Relaxed crystal structures

Mg2SiO4 (Cmc21), relaxed in r2SCAN:
{"group": "Cmc2_1", "cell": {"a": 2.765, "b": 9.376, "c": 9.366}, "sites": [["Mg", "4a", 0, 0.1091, 0], ["Mg", "4a", 0, 0.3613, 0.169], ["Si", "4a", 0, 0.373, 0.8143], ["O", "4a", 0, 0.0061, 0.253], ["O", "4a", 0, 0.2477, 0.361], ["O", "4a", 0, 0.2946, 0.642], ["O", "4a", 0, 0.4548, 0.9776]]}

Mg4TeSe3 (Pmn21), relaxed in r2SCAN:
{"group": "Pmn2_1", "cell": {"a": 8.62, "b": 7.462, "c": 6.969}, "sites": [["Te", "2a", 0, 0.8364, 0.5], ["Se", "2a", 0, 0.1742, -0.0008], ["Se", "4b", 0.2513, 0.3351, 0.4982], ["Mg", "2a", 0, 0.8392, 0.9016], ["Mg", "2a", 0, 0.1883, 0.3696], ["Mg", "4b", 0.2383, 0.3416, 0.8687]]}

Mg4TeSe3 (Pmn21), relaxed in HSEsol:
{"group": "Pmn2_1", "cell": {"a": 8.579, "b": 7.447, "c": 6.893}, "sites": [["Te", "2a", 0, 0.8377, 0.5], ["Se", "2a", 0, 0.1727, -0.0008], ["Se", "4b", 0.2514, 0.3362, 0.4983], ["Mg", "2a", 0, 0.8383, 0.9036], ["Mg", "2a", 0, 0.1891, 0.3712], ["Mg", "4b", 0.2382, 0.3409, 0.8705]]}
